Relaxed structures from a DFT study of these cases:
- MoCl5 adsorbed on a full inhibitor layer of HCOOH (bound by HCOOH + OH* → CHO2* + H2O; 4.1 per nm²) on amorphous SiO2 with 4.1 OH per nm²
- the reaction [CHO2]* + MoCl5 → Cl* + [CHO2]MoCl4 at a full inhibitor layer of HCOOH (bound by HCOOH + OH* → CHO2* + H2O; 4.1 per nm²) on amorphous SiO2 with 4.1 OH per nm²
- MoCl5 adsorbed on a full inhibitor layer of HCOOH (bound by HCOOH + OH* → CHO2* + H2O; 4.1 per nm²), less one molecule per cell, on amorphous SiO2 with 4.1 OH per nm²
- the reaction [CHO2]* + MoCl5 → Cl* + [CHO2]MoCl4 at a full inhibitor layer of HCOOH (bound by HCOOH + OH* → CHO2* + H2O; 4.1 per nm²), less one molecule per cell, on amorphous SiO2 with 4.1 OH per nm²
- the reaction O-H* + MoCl5 → O-MoCl4* + HCl at a full inhibitor layer of HCOOH (bound by HCOOH + OH* → CHO2* + H2O; 4.1 per nm²), less one molecule per cell, on amorphous SiO2 with 4.1 OH per nm²

They can include metastable forms and reference structures, such as a clean host or a free molecule. Learned potentials proposed many of the starting structures, and made any amorphous part.

A slab (C5Cl5H12MoO65Si29, net moment 1 μB), relaxed in r2SCAN+rVV10 with the first 34 atoms held:
117
Lattice="12.0481 0 0 -0.1842 12.0409 0 0 0 27.5" pbc="T T F"
H 6.495 8.504 6
H 1.397 2.37 6.221
H 5.891 4.253 6.189
H 11.44 11.547 6.235
O 0.269 11.591 6.618
O 0.771 2.226 6.933
O 8.161 3.645 7.092
H 10.633 4.226 7.212
Si 6.606 3.958 7.436
Si 6.571 8.685 7.449
Si 0.771 0.764 7.654
O 7.192 10.182 7.743
H 2.94 4.14 7.884
Si 9.444 3.98 8.027
O 5.941 2.668 8.148
O 7.549 7.546 8.092
O 5.076 8.57 8.086
O 2.237 0.405 8.21
O 6.488 5.182 8.481
O 9.145 0.083 8.704
O 11.695 0.874 8.784
O 9.067 5.368 8.81
O 3.884 10.753 8.875
O 9.703 2.679 8.951
Si 7.654 6.183 8.968
Si 7.948 10.878 9
Si 3.326 0.06 9.347
Si 10.2 1.178 9.301
Si 4.285 9.267 9.312
O 8.806 9.659 9.647
O 2.968 8.441 9.835
O 6.863 11.426 10.101
O 5.329 9.28 10.562
O 2.308 11.819 10.685
Si 3.008 4.303 9.33
O 3.018 5.9 9.451
O 4.475 1.163 9.66
Si 5.358 2.519 9.664
O 4.374 3.746 9.987
O 1.796 3.619 10.166
O 7.32 6.441 10.529
Si 2.851 7.02 10.572
O 6.53 2.647 10.796
O 10.331 1.093 10.906
Si 9.209 9.478 11.213
O 1.406 6.769 11.274
O 10.696 10.003 11.474
O 11.738 3.261 11.578
O 4.132 7.029 11.578
Si 1.311 3.315 11.685
O 9.01 7.967 11.727
Si 7.112 11.48 11.707
O 9.046 3.182 11.775
Si 10.452 2.357 11.919
Si 4.964 8.399 11.918
Si 7.603 2.456 11.991
Si 7.666 7.088 11.963
Si 2.009 0.295 12.138
O 7.916 0.875 12.059
O 8.201 10.377 12.09
O 1.983 1.931 12.219
O 0.308 11.845 12.294
O 6.405 7.969 12.513
O 1.681 4.575 12.672
Si 1.173 6.125 12.75
O 5.875 11.264 12.733
Si 11.449 10.615 12.768
O 3.979 9.245 12.873
O 7.98 5.984 13.096
O 2.769 11.603 13.23
O 0.301 9.381 13.285
O 10.697 1.83 13.427
O 11.695 6.124 13.352
O 7.125 2.809 13.507
O 1.92 7.202 13.711
O 10.369 11.223 13.845
Si 3.349 10.277 13.959
Si 1.161 8.507 14.345
Si 10.242 0.659 14.44
Si 5.9 11.299 14.371
Si 8.368 6.065 14.665
O 8.698 0.962 14.791
Si 7.336 1.836 14.79
Si 11.24 6.63 14.842
O 9.687 7.007 14.838
O 7.172 10.356 14.841
O 6.134 0.782 14.871
O 2.291 9.494 14.902
O 4.544 10.69 14.95
H 11.076 3.633 15.105
O 0.971 0.131 15.243
O 5.75 5.196 15.218
O 8.818 4.657 15.279
O 0.052 7.897 15.362
O 7.197 6.879 15.524
C 5.994 6.282 15.665
H 8.176 4.106 15.769
C 11.75 4.132 15.809
O 10.995 0.859 15.898
O 11.639 5.43 15.917
C 0.246 0.551 16.103
O 7.288 2.757 16.144
C 7.63 10.316 16.113
Cl 3.286 2.826 16.221
H 5.293 6.905 16.233
H 8.405 9.546 16.214
O 0.5 3.483 16.465
Cl 2.653 5.979 16.606
O 7.245 11.032 16.991
H 0.538 0.737 17.142
H 6.091 1.608 17.377
C 6.661 2.545 17.355
Mo 2.236 4.046 17.853
O 6.775 3.331 18.234
Cl 1.798 2.082 19.019
Cl 0.551 5.09 18.955
Cl 3.964 4.516 19.191

A slab (C5H12O65Si29), relaxed in r2SCAN+rVV10 with the first 34 atoms held:
111
Lattice="12.0481 0 0 -0.1842 12.0409 0 0 0 25" pbc="T T F"
H 6.495 8.504 6
H 1.397 2.37 6.221
H 5.891 4.253 6.189
H 11.44 11.547 6.235
O 0.269 11.591 6.618
O 0.771 2.226 6.933
O 8.161 3.645 7.092
H 10.633 4.226 7.212
Si 6.606 3.958 7.436
Si 6.571 8.685 7.449
Si 0.771 0.764 7.654
O 7.192 10.182 7.744
H 2.94 4.14 7.884
Si 9.444 3.98 8.027
O 5.941 2.668 8.148
O 7.549 7.546 8.092
O 5.076 8.57 8.086
O 2.237 0.405 8.21
O 6.488 5.182 8.481
O 9.145 0.083 8.704
O 11.695 0.874 8.784
O 9.067 5.368 8.81
O 3.884 10.753 8.875
O 9.703 2.679 8.951
Si 7.654 6.183 8.968
Si 7.948 10.878 9.001
Si 3.326 0.06 9.347
Si 10.2 1.178 9.301
Si 4.285 9.267 9.312
O 8.806 9.659 9.647
O 2.968 8.441 9.835
O 6.863 11.426 10.101
O 5.329 9.28 10.562
O 2.308 11.819 10.685
Si 2.993 4.29 9.33
O 2.961 5.884 9.471
O 4.471 1.168 9.66
Si 5.352 2.526 9.662
O 4.374 3.757 9.982
O 1.798 3.547 10.138
O 7.319 6.427 10.532
Si 2.83 7.022 10.581
O 6.524 2.652 10.794
O 10.313 1.082 10.908
Si 9.218 9.481 11.214
O 1.398 6.799 11.311
O 10.709 9.978 11.509
O 11.739 3.239 11.569
O 4.134 7.021 11.562
Si 1.311 3.291 11.668
O 9 7.969 11.716
Si 7.112 11.478 11.704
O 9.043 3.176 11.761
Si 10.448 2.348 11.922
Si 4.954 8.392 11.906
Si 7.595 2.474 11.993
Si 7.658 7.095 11.957
Si 2.009 0.272 12.146
O 7.865 0.885 12.111
O 8.219 10.395 12.083
O 1.97 1.906 12.229
O 0.324 11.793 12.334
O 6.4 7.986 12.496
O 1.714 4.568 12.603
O 5.864 11.206 12.702
Si 1.193 6.103 12.777
Si 11.429 10.594 12.824
O 3.969 9.224 12.873
O 7.955 6.033 13.135
O 2.777 11.588 13.244
O 10.673 1.828 13.431
O 11.719 6.1 13.38
O 0.234 9.35 13.404
O 7.133 2.883 13.507
O 1.954 7.188 13.726
O 10.334 11.255 13.846
Si 3.349 10.253 13.963
Si 5.898 11.311 14.33
Si 1.164 8.458 14.39
Si 10.207 0.677 14.46
Si 8.279 6.324 14.7
O 6.09 0.817 14.751
Si 7.297 1.871 14.766
O 9.714 7.053 14.823
O 8.688 1.062 14.861
Si 11.238 6.569 14.873
O 2.306 9.462 14.918
O 7.238 10.548 14.864
O 4.568 10.663 14.943
O 5.488 6.016 15.145
O 7.202 7.462 15.289
O 0.75 12 15.336
C 5.907 7.119 15.371
O 0.136 7.764 15.443
O 1.349 4.66 15.521
O 8.358 5.015 15.608
H 5.285 7.973 15.676
H 7.573 4.472 15.757
O 11.01 0.893 15.9
O 11.275 5.291 15.932
C 0.206 0.469 16.143
O 7.063 2.791 16.131
C 0.307 4.518 16.1
C 7.694 10.34 16.127
O 8.855 10.325 16.385
H 0.106 3.731 16.84
H 6.889 10.177 16.859
H 0.481 0.654 17.19
C 6.988 2.224 17.359
O 7.096 1.054 17.57
H 6.815 2.995 18.122

A slab (C5Cl5H12MoO65Si29, net moment 1 μB), relaxed in r2SCAN+rVV10 with the first 34 atoms held:
117
Lattice="12.0481 0 0 -0.1842 12.0409 0 0 0 27.5" pbc="T T F"
H 6.495 8.504 6
H 1.397 2.37 6.221
H 5.891 4.253 6.189
H 11.44 11.547 6.235
O 0.269 11.591 6.618
O 0.771 2.226 6.933
O 8.161 3.645 7.092
H 10.633 4.226 7.212
Si 6.606 3.958 7.436
Si 6.571 8.685 7.449
Si 0.771 0.764 7.654
O 7.192 10.182 7.743
H 2.94 4.14 7.884
Si 9.444 3.98 8.027
O 5.941 2.668 8.148
O 7.549 7.546 8.092
O 5.076 8.57 8.086
O 2.237 0.405 8.21
O 6.488 5.182 8.481
O 9.145 0.083 8.704
O 11.695 0.874 8.784
O 9.067 5.368 8.81
O 3.884 10.753 8.875
O 9.703 2.679 8.951
Si 7.654 6.183 8.968
Si 7.948 10.878 9
Si 3.326 0.06 9.347
Si 10.2 1.178 9.301
Si 4.285 9.267 9.312
O 8.806 9.659 9.647
O 2.968 8.441 9.835
O 6.863 11.426 10.101
O 5.329 9.28 10.562
O 2.308 11.819 10.685
Si 3 4.301 9.328
O 2.997 5.897 9.456
O 4.471 1.166 9.659
Si 5.351 2.523 9.659
O 4.37 3.752 9.983
O 1.792 3.601 10.152
O 7.33 6.399 10.545
Si 2.838 7.022 10.574
O 6.529 2.655 10.778
O 10.316 1.082 10.908
Si 9.214 9.48 11.217
O 1.397 6.783 11.284
O 10.704 9.976 11.52
O 11.733 3.25 11.561
O 4.124 7.031 11.576
O 9.047 3.189 11.715
Si 1.303 3.31 11.672
O 8.989 7.964 11.723
Si 7.114 11.489 11.703
Si 10.442 2.357 11.911
Si 4.952 8.403 11.91
Si 7.599 2.495 11.977
Si 7.651 7.082 11.965
Si 2.001 0.287 12.14
O 7.858 0.901 12.114
O 8.213 10.396 12.08
O 1.97 1.923 12.21
O 0.308 11.828 12.335
O 6.395 7.976 12.492
O 1.677 4.58 12.643
O 5.862 11.194 12.683
Si 1.176 6.129 12.76
Si 11.403 10.636 12.831
O 3.977 9.242 12.878
O 7.931 6.045 13.198
O 2.757 11.601 13.245
O 10.646 1.865 13.428
O 11.69 6.149 13.352
O 0.227 9.396 13.412
O 7.16 2.972 13.47
O 1.928 7.22 13.704
O 10.266 11.303 13.8
Si 3.364 10.282 13.963
Si 5.895 11.383 14.306
Si 1.174 8.509 14.38
Si 10.153 0.716 14.46
O 6.06 0.907 14.606
Si 8.257 6.507 14.714
O 9.693 7.25 14.684
Si 7.25 1.977 14.753
Si 11.192 6.71 14.795
O 8.657 1.177 14.878
O 2.341 9.466 14.918
O 4.578 10.719 14.934
O 7.243 10.671 14.882
O 5.458 6.15 15.163
O 7.159 7.616 15.259
C 5.863 7.255 15.381
O 0.135 7.812 15.431
O 0.598 11.662 15.374
O 1.179 4.85 15.524
H 2.506 3.486 15.589
Cl 3.111 2.344 15.704
H 5.25 8.108 15.704
O 11.03 0.891 15.853
O 8.417 5.328 15.85
O 11.093 5.412 15.895
C 0.141 0.287 16.14
O 6.871 2.861 16.091
C 0.14 4.63 16.083
C 7.731 10.528 16.141
O 8.892 10.648 16.38
H 11.984 3.802 16.767
H 6.963 10.273 16.883
H 0.437 0.49 17.177
C 6.504 2.199 17.211
O 6.657 1.022 17.384
Mo 9.198 5.283 17.544
Cl 9.577 3.007 17.579
Cl 9.077 7.59 17.755
H 6.052 2.885 17.934
Cl 7.457 5.078 18.933
Cl 11.041 5.46 18.913

A slab (C5Cl4H11MoO65Si29, net moment 1 μB), relaxed in r2SCAN+rVV10 with the first 34 atoms held:
115
Lattice="12.0481 0 0 -0.1842 12.0409 0 0 0 27.5" pbc="T T F"
H 6.495 8.504 6
H 1.397 2.37 6.221
H 5.891 4.253 6.189
H 11.44 11.547 6.235
O 0.269 11.591 6.618
O 0.771 2.226 6.933
O 8.161 3.645 7.092
H 10.633 4.226 7.212
Si 6.606 3.958 7.436
Si 6.571 8.685 7.449
Si 0.771 0.764 7.654
O 7.192 10.182 7.743
H 2.94 4.14 7.884
Si 9.444 3.98 8.027
O 5.941 2.668 8.148
O 7.549 7.546 8.092
O 5.076 8.57 8.086
O 2.237 0.405 8.21
O 6.488 5.182 8.481
O 9.145 0.083 8.704
O 11.695 0.874 8.784
O 9.067 5.368 8.81
O 3.884 10.753 8.875
O 9.703 2.679 8.951
Si 7.654 6.183 8.968
Si 7.948 10.878 9
Si 3.326 0.06 9.347
Si 10.2 1.178 9.301
Si 4.285 9.267 9.312
O 8.806 9.659 9.647
O 2.968 8.441 9.835
O 6.863 11.426 10.101
O 5.329 9.28 10.562
O 2.308 11.819 10.685
Si 2.997 4.298 9.329
O 2.982 5.893 9.464
O 4.471 1.167 9.66
Si 5.351 2.525 9.659
O 4.37 3.754 9.982
O 1.794 3.583 10.15
O 7.329 6.398 10.546
Si 2.833 7.023 10.578
O 6.529 2.659 10.779
O 10.315 1.08 10.908
Si 9.212 9.478 11.217
O 1.395 6.794 11.296
O 10.705 9.968 11.516
O 11.736 3.245 11.565
O 4.124 7.03 11.574
O 9.05 3.187 11.725
Si 1.305 3.307 11.673
O 8.985 7.964 11.722
Si 7.114 11.489 11.702
Si 10.445 2.352 11.916
Si 4.95 8.402 11.909
Si 7.599 2.495 11.979
Si 7.649 7.081 11.966
Si 2.001 0.286 12.139
O 7.856 0.901 12.112
O 8.218 10.4 12.081
O 1.972 1.921 12.222
O 0.309 11.821 12.32
O 6.393 7.976 12.492
O 1.686 4.581 12.63
O 5.862 11.196 12.685
Si 1.184 6.126 12.771
Si 11.41 10.628 12.821
O 3.974 9.24 12.88
O 7.93 6.046 13.2
O 2.764 11.604 13.241
O 10.655 1.851 13.431
O 11.7 6.144 13.365
O 0.237 9.398 13.411
O 7.156 2.967 13.474
O 1.938 7.219 13.713
O 10.291 11.29 13.812
Si 3.363 10.283 13.963
Si 5.893 11.383 14.308
Si 1.179 8.506 14.382
Si 10.158 0.704 14.46
O 6.051 0.908 14.614
Si 8.267 6.514 14.711
O 9.702 7.256 14.672
Si 7.256 1.965 14.751
Si 11.198 6.705 14.808
O 8.656 1.156 14.861
O 2.332 9.481 14.921
O 4.577 10.716 14.935
O 7.241 10.67 14.879
O 5.481 6.152 15.171
O 7.173 7.629 15.256
O 0.698 11.887 15.338
C 5.879 7.261 15.382
O 0.139 7.817 15.434
O 1.17 4.825 15.518
H 5.261 8.11 15.703
O 10.998 0.871 15.878
O 8.426 5.344 15.857
O 11.087 5.429 15.924
C 0.157 0.367 16.142
O 6.912 2.84 16.106
C 0.152 4.635 16.107
C 7.732 10.509 16.135
O 8.893 10.63 16.373
H -0.054 3.842 16.829
H 6.967 10.241 16.875
H 0.409 0.5 17.202
C 6.634 2.165 17.243
O 6.759 0.979 17.378
Mo 9.234 5.314 17.541
Cl 9.605 3.033 17.589
Cl 9.132 7.622 17.73
H 6.277 2.849 18.019
Cl 7.489 5.132 18.935
Cl 11.057 5.489 18.94

A slab (C5H12O65Si29), relaxed in r2SCAN+rVV10 with the first 34 atoms held:
111
Lattice="12.0481 0 0 -0.1842 12.0409 0 0 0 25" pbc="T T F"
H 6.495 8.504 6
H 1.397 2.37 6.221
H 5.891 4.253 6.189
H 11.44 11.547 6.235
O 0.269 11.591 6.618
O 0.771 2.226 6.933
O 8.161 3.645 7.092
H 10.633 4.226 7.212
Si 6.606 3.958 7.436
Si 6.571 8.685 7.449
Si 0.771 0.764 7.654
O 7.192 10.182 7.744
H 2.94 4.14 7.884
Si 9.444 3.98 8.027
O 5.941 2.668 8.148
O 7.549 7.546 8.092
O 5.076 8.57 8.086
O 2.237 0.405 8.21
O 6.488 5.182 8.481
O 9.145 0.083 8.704
O 11.695 0.874 8.784
O 9.067 5.368 8.81
O 3.884 10.753 8.875
O 9.703 2.679 8.951
Si 7.654 6.183 8.968
Si 7.948 10.878 9.001
Si 3.326 0.06 9.347
Si 10.2 1.178 9.301
Si 4.285 9.267 9.312
O 8.806 9.659 9.647
O 2.968 8.441 9.835
O 6.863 11.426 10.101
O 5.329 9.28 10.562
O 2.308 11.819 10.685
Si 2.999 4.301 9.333
O 3 5.896 9.471
O 4.476 1.164 9.659
Si 5.356 2.52 9.664
O 4.369 3.746 9.987
O 1.787 3.61 10.162
O 7.311 6.443 10.524
Si 2.848 7.026 10.584
O 6.525 2.654 10.801
O 10.327 1.089 10.906
Si 9.213 9.478 11.21
O 1.41 6.794 11.306
O 10.703 9.992 11.463
O 11.733 3.255 11.592
O 4.136 7.033 11.585
Si 1.306 3.31 11.684
O 9.009 7.965 11.72
Si 7.111 11.473 11.708
O 9.046 3.171 11.786
Si 10.452 2.342 11.932
Si 4.961 8.409 11.922
Si 7.6 2.453 11.995
Si 7.666 7.091 11.952
Si 2.008 0.291 12.14
O 7.902 0.873 12.066
O 8.212 10.381 12.089
O 1.981 1.927 12.213
O 0.312 11.826 12.29
O 6.407 7.971 12.51
O 1.688 4.575 12.661
O 5.878 11.241 12.732
Si 1.173 6.123 12.769
Si 11.462 10.589 12.758
O 3.969 9.249 12.87
O 7.967 5.973 13.075
O 2.765 11.6 13.229
O 0.313 9.345 13.259
O 10.699 1.799 13.431
O 11.701 6.124 13.371
O 7.122 2.808 13.516
O 1.934 7.168 13.763
O 10.402 11.195 13.853
Si 3.344 10.276 13.965
Si 1.162 8.495 14.351
Si 5.897 11.278 14.373
Si 10.26 0.631 14.451
H 5.502 6.029 14.575
Si 8.377 6.079 14.643
O 8.71 0.933 14.791
Si 7.358 1.816 14.788
H 11.604 3.789 14.755
O 9.687 7.019 14.816
O 7.15 10.31 14.841
O 6.157 0.764 14.862
Si 11.242 6.62 14.873
O 2.265 9.514 14.901
O 4.526 10.717 14.952
O 1.036 0.539 15.194
O 8.788 4.654 15.239
C 5.847 6.884 15.18
O 0.053 7.902 15.372
O 7.174 6.855 15.453
O 5.137 7.754 15.576
H 8.185 4.134 15.799
C 11.763 4.126 15.791
O 10.977 0.783 15.928
O 11.567 5.448 15.97
C 0.262 0.715 16.096
O 7.26 2.753 16.136
C 7.547 10.215 16.129
H 8.245 9.379 16.255
O 0.041 3.408 16.685
O 7.19 10.959 16.997
H 0.534 0.82 17.15
C 6.934 2.342 17.422
H 6.721 1.266 17.481
O 6.91 3.124 18.31

A slab (C5H12O65Si29), relaxed in r2SCAN+rVV10 with the first 34 atoms held:
111
Lattice="12.0481 0 0 -0.1842 12.0409 0 0 0 25" pbc="T T F"
H 6.495 8.504 6
H 1.397 2.37 6.221
H 5.891 4.253 6.189
H 11.44 11.547 6.235
O 0.269 11.591 6.618
O 0.771 2.226 6.933
O 8.161 3.645 7.092
H 10.633 4.226 7.212
Si 6.606 3.958 7.436
Si 6.571 8.685 7.449
Si 0.771 0.764 7.654
O 7.192 10.182 7.744
H 2.94 4.14 7.884
Si 9.444 3.98 8.027
O 5.941 2.668 8.148
O 7.549 7.546 8.092
O 5.076 8.57 8.086
O 2.237 0.405 8.21
O 6.488 5.182 8.481
O 9.145 0.083 8.704
O 11.695 0.874 8.784
O 9.067 5.368 8.81
O 3.884 10.753 8.875
O 9.703 2.679 8.951
Si 7.654 6.183 8.968
Si 7.948 10.878 9.001
Si 3.326 0.06 9.347
Si 10.2 1.178 9.301
Si 4.285 9.267 9.312
O 8.806 9.659 9.647
O 2.968 8.441 9.835
O 6.863 11.426 10.101
O 5.329 9.28 10.562
O 2.308 11.819 10.685
Si 2.992 4.288 9.334
O 2.952 5.881 9.493
O 4.47 1.167 9.658
Si 5.351 2.522 9.659
O 4.376 3.757 9.983
O 1.797 3.544 10.139
O 7.301 6.46 10.515
Si 2.829 7.03 10.591
O 6.527 2.637 10.786
O 10.333 1.102 10.903
Si 9.197 9.48 11.219
O 1.394 6.835 11.33
O 10.676 10.004 11.513
O 11.738 3.284 11.566
O 4.128 7.031 11.579
Si 1.311 3.301 11.673
O 9.005 7.965 11.733
Si 7.101 11.485 11.709
O 9.038 3.176 11.762
Si 10.458 2.373 11.914
Si 7.668 7.08 11.949
Si 4.969 8.395 11.92
Si 7.599 2.453 11.982
Si 2.001 0.28 12.139
O 7.914 0.873 12.082
O 8.175 10.366 12.091
O 1.963 1.913 12.225
O 0.311 11.805 12.315
O 6.403 7.938 12.525
O 1.753 4.586 12.589
O 5.858 11.285 12.731
Si 1.195 6.104 12.775
Si 11.434 10.601 12.812
O 4.002 9.235 12.897
O 7.99 5.911 13.009
O 2.768 11.585 13.223
O 0.259 9.347 13.337
O 10.729 1.806 13.392
O 11.738 6.061 13.411
O 7.076 2.829 13.483
O 1.939 7.162 13.774
O 10.368 11.236 13.895
Si 3.351 10.272 13.968
H 5.725 5.667 14.381
Si 1.15 8.474 14.373
Si 5.897 11.337 14.37
Si 10.274 0.7 14.451
Si 8.582 5.68 14.487
O 9.282 4.23 14.554
O 8.747 1.056 14.845
Si 7.368 1.898 14.789
O 7.162 10.371 14.818
O 6.191 0.811 14.87
Si 11.279 6.518 14.914
O 9.689 6.809 14.882
O 2.287 9.478 14.901
O 4.537 10.735 14.953
O 0.519 3.603 15.184
O 1.027 0.119 15.261
C 6.036 5.703 15.437
O 0.058 7.834 15.399
H 9.444 3.868 15.453
O 7.379 5.827 15.601
O 11.069 0.927 15.889
C 7.715 10.312 16.048
C 0.322 0.66 16.066
O 7.149 2.808 16.149
C 0.042 4.173 16.123
O 11.549 5.401 16.099
H 8.481 9.524 16.077
O 5.291 5.647 16.364
O 7.422 11.023 16.964
H 0.655 0.988 17.059
C 7.944 3.194 17.14
O 9.14 3.339 17.055
H -0.025 3.762 17.138
H 7.374 3.393 18.053

A slab (C5Cl5H12MoO65Si29, net moment 1 μB), relaxed in r2SCAN+rVV10 with the first 34 atoms held:
117
Lattice="12.0481 0 0 -0.1842 12.0409 0 0 0 27.5" pbc="T T F"
H 6.495 8.504 6
H 1.397 2.37 6.221
H 5.891 4.253 6.189
H 11.44 11.547 6.235
O 0.269 11.591 6.618
O 0.771 2.226 6.933
O 8.161 3.645 7.092
H 10.633 4.226 7.212
Si 6.606 3.958 7.436
Si 6.571 8.685 7.449
Si 0.771 0.764 7.654
O 7.192 10.182 7.743
H 2.94 4.14 7.884
Si 9.444 3.98 8.027
O 5.941 2.668 8.148
O 7.549 7.546 8.092
O 5.076 8.57 8.086
O 2.237 0.405 8.21
O 6.488 5.182 8.481
O 9.145 0.083 8.704
O 11.695 0.874 8.784
O 9.067 5.368 8.81
O 3.884 10.753 8.875
O 9.703 2.679 8.951
Si 7.654 6.183 8.968
Si 7.948 10.878 9
Si 3.326 0.06 9.347
Si 10.2 1.178 9.301
Si 4.285 9.267 9.312
O 8.806 9.659 9.647
O 2.968 8.441 9.835
O 6.863 11.426 10.101
O 5.329 9.28 10.562
O 2.308 11.819 10.685
Si 2.998 4.3 9.329
O 2.999 5.895 9.467
O 4.475 1.164 9.661
Si 5.356 2.521 9.666
O 4.364 3.744 9.99
O 1.779 3.604 10.144
O 7.314 6.448 10.523
Si 2.847 7.025 10.581
O 6.518 2.656 10.81
O 10.335 1.096 10.905
Si 9.214 9.477 11.208
O 1.408 6.787 11.3
O 10.708 9.994 11.448
O 11.733 3.264 11.591
O 4.135 7.029 11.581
Si 1.303 3.31 11.667
O 9.014 7.967 11.723
Si 7.118 11.477 11.708
O 9.042 3.177 11.791
Si 10.449 2.351 11.932
Si 4.969 8.399 11.919
O 7.916 0.875 12.049
Si 7.598 2.453 12.002
Si 7.669 7.091 11.956
Si 2.019 0.296 12.141
O 8.217 10.383 12.088
O 1.993 1.934 12.203
O 0.331 11.817 12.306
O 6.413 7.975 12.506
O 1.717 4.57 12.64
Si 11.47 10.576 12.746
O 5.89 11.261 12.746
Si 1.186 6.115 12.767
O 3.977 9.246 12.867
O 7.981 5.963 13.062
O 0.313 9.327 13.246
O 2.789 11.622 13.234
O 10.704 1.8 13.423
O 11.726 6.089 13.387
O 7.113 2.782 13.525
O 1.95 7.173 13.743
O 10.42 11.184 13.845
Si 3.358 10.282 13.952
H 3.603 3.685 14.145
Si 1.171 8.488 14.341
Si 10.28 0.623 14.438
Si 5.916 11.284 14.386
Si 8.42 5.989 14.622
O 8.723 0.897 14.766
Si 7.384 1.807 14.803
H 11.758 3.775 14.844
O 9.693 6.992 14.796
O 7.179 10.323 14.841
O 6.172 0.76 14.906
Si 11.252 6.603 14.878
O 2.263 9.531 14.88
O 4.549 10.687 14.951
O 1.073 0.934 15.125
O 8.928 4.533 15.072
C 3.56 4.065 15.168
O 0.067 7.889 15.366
O 2.454 4.393 15.696
H 8.435 4.057 15.763
Cl 6.897 6.687 15.756
O 11.02 0.752 15.903
C 11.666 4.12 15.885
O 4.593 4.195 15.877
C 0.303 0.898 16.049
O 11.532 5.455 16.008
C 7.662 10.271 16.102
O 7.396 2.718 16.169
H 8.453 9.515 16.176
Cl 3.525 7.042 16.686
O 11.7 3.402 16.837
O 7.28 10.964 17
H 0.581 0.961 17.104
H 6.615 1.302 17.466
C 7.108 2.282 17.45
Mo 3.388 4.894 17.545
Cl 3.167 2.657 18.097
O 7.386 2.949 18.389
Cl 1.507 5.399 18.615
Cl 5.221 5.155 18.752

A slab (C4ClH11O63Si29), relaxed in r2SCAN+rVV10 with the first 34 atoms held:
108
Lattice="12.0481 0 0 -0.1842 12.0409 0 0 0 27.5" pbc="T T F"
H 6.495 8.504 6
H 1.397 2.37 6.221
H 5.891 4.253 6.189
H 11.44 11.547 6.235
O 0.269 11.591 6.618
O 0.771 2.226 6.933
O 8.161 3.645 7.092
H 10.633 4.226 7.212
Si 6.606 3.958 7.436
Si 6.571 8.685 7.449
Si 0.771 0.764 7.654
O 7.192 10.182 7.743
H 2.94 4.14 7.884
Si 9.444 3.98 8.027
O 5.941 2.668 8.148
O 7.549 7.546 8.092
O 5.076 8.57 8.086
O 2.237 0.405 8.21
O 6.488 5.182 8.481
O 9.145 0.083 8.704
O 11.695 0.874 8.784
O 9.067 5.368 8.81
O 3.884 10.753 8.875
O 9.703 2.679 8.951
Si 7.654 6.183 8.968
Si 7.948 10.878 9
Si 3.326 0.06 9.347
Si 10.2 1.178 9.301
Si 4.285 9.267 9.312
O 8.806 9.659 9.647
O 2.968 8.441 9.835
O 6.863 11.426 10.101
O 5.329 9.28 10.562
O 2.308 11.819 10.685
Si 3.001 4.301 9.332
O 3 5.896 9.464
O 4.475 1.164 9.659
Si 5.356 2.52 9.663
O 4.371 3.746 9.985
O 1.789 3.609 10.161
O 7.317 6.446 10.524
Si 2.851 7.024 10.58
O 6.528 2.649 10.795
O 10.331 1.092 10.906
Si 9.209 9.477 11.212
O 1.413 6.794 11.301
O 10.696 10.002 11.465
O 11.734 3.26 11.584
O 4.14 7.027 11.576
Si 1.306 3.311 11.681
O 9.016 7.966 11.725
Si 7.111 11.477 11.707
O 9.044 3.173 11.79
Si 10.452 2.348 11.929
Si 4.973 8.395 11.919
Si 7.598 2.451 11.993
Si 7.673 7.085 11.958
Si 2.01 0.293 12.139
O 7.914 0.872 12.056
O 8.202 10.376 12.09
O 1.982 1.928 12.216
O 0.314 11.831 12.292
O 6.416 7.966 12.508
O 1.688 4.575 12.66
O 5.877 11.263 12.737
Si 1.171 6.122 12.763
Si 11.456 10.599 12.759
O 3.983 9.236 12.875
O 7.998 5.954 13.059
O 2.773 11.599 13.226
O 0.312 9.358 13.258
O 10.714 1.805 13.425
O 11.697 6.125 13.359
O 7.096 2.795 13.505
O 1.926 7.169 13.76
O 10.397 11.204 13.855
Si 3.35 10.272 13.955
Si 1.153 8.497 14.344
Si 10.258 0.645 14.444
Si 5.902 11.293 14.376
Si 8.421 5.945 14.622
H 11.713 3.794 14.716
O 8.706 0.943 14.77
Si 7.353 1.829 14.789
O 9.678 6.959 14.842
O 7.17 10.34 14.839
O 6.153 0.77 14.89
Si 11.246 6.602 14.87
O 2.276 9.501 14.893
O 4.54 10.691 14.949
O 8.949 4.488 15.054
O 1.024 0.458 15.21
O 0.038 7.904 15.361
H 8.447 4.03 15.751
C 11.863 4.121 15.757
Cl 6.867 6.576 15.758
O 10.972 0.809 15.922
O 11.624 5.433 15.956
C 0.253 0.694 16.101
O 7.307 2.761 16.141
C 7.649 10.294 16.101
H 8.428 9.526 16.184
O 0.165 3.4 16.641
O 7.276 11.003 16.991
H 0.522 0.822 17.152
H 6.464 1.374 17.427
C 6.872 2.392 17.404
O 6.961 3.141 18.315
